Relaxed structures: P63/mmc Ti(10-11) on P-3m1 MgO2H2(0001)

4 cells of Ti(10-11) on 7 of MgO2H2(0001), with [11-2-3] along [1-100]; the film is strained by −0.5% and −4.3% in the plane and +3.0% along its normal. The learned potential PET-MAD placed the film on the substrate, for up to three pairs of terminations. DFT then relaxed up to 6 Å on each side of the interface, with the rest of the substrate held and the rest of the film rigid, and the same atoms of each slab alone.

The strained slab of P63/mmc Ti(10-11) alone (Ti48), relaxed in r2SCAN+rVV10:
48
Lattice="0 5.4035 0 -10.9191 -2.7018 0 0 0 25.6" pbc="T T F"
Ti -1.524 0.067 7.064
Ti -4.255 0.749 7.057
Ti -6.983 1.418 7.063
Ti -9.715 2.095 7.061
Ti -6.216 -1.288 7.341
Ti -8.944 -0.612 7.347
Ti -0.756 2.763 7.339
Ti -3.485 3.443 7.353
Ti -10.779 -1.846 9.22
Ti -2.588 1.529 9.217
Ti -5.32 2.206 9.219
Ti -8.049 2.882 9.218
Ti -4.567 -0.528 9.479
Ti -7.295 0.146 9.479
Ti -10.027 0.821 9.479
Ti -1.832 4.197 9.481
Ti -9.076 -0.967 11.546
Ti -0.886 2.41 11.547
Ti -3.617 3.086 11.544
Ti -6.347 3.762 11.546
Ti -2.881 0.355 11.788
Ti -5.611 1.031 11.788
Ti -8.34 1.706 11.788
Ti -0.151 5.083 11.788
Ti -4.668 -0.799 13.815
Ti -7.398 -0.124 13.815
Ti -10.128 0.552 13.815
Ti -1.939 3.929 13.815
Ti -9.395 -2.185 14.029
Ti -1.205 1.192 14.029
Ti -3.935 1.868 14.029
Ti -6.665 2.543 14.029
Ti -2.978 0.072 16.114
Ti -5.707 0.747 16.114
Ti -8.437 1.423 16.114
Ti -0.248 4.8 16.114
Ti -7.71 -1.324 16.401
Ti -10.44 -0.649 16.401
Ti -2.251 2.729 16.401
Ti -4.981 3.404 16.401
Ti -1.319 0.884 18.254
Ti -4.049 1.56 18.254
Ti -6.779 2.235 18.254
Ti -9.509 2.911 18.254
Ti -6.061 -0.523 18.489
Ti -8.79 0.153 18.489
Ti -0.601 3.53 18.489
Ti -3.331 4.205 18.489
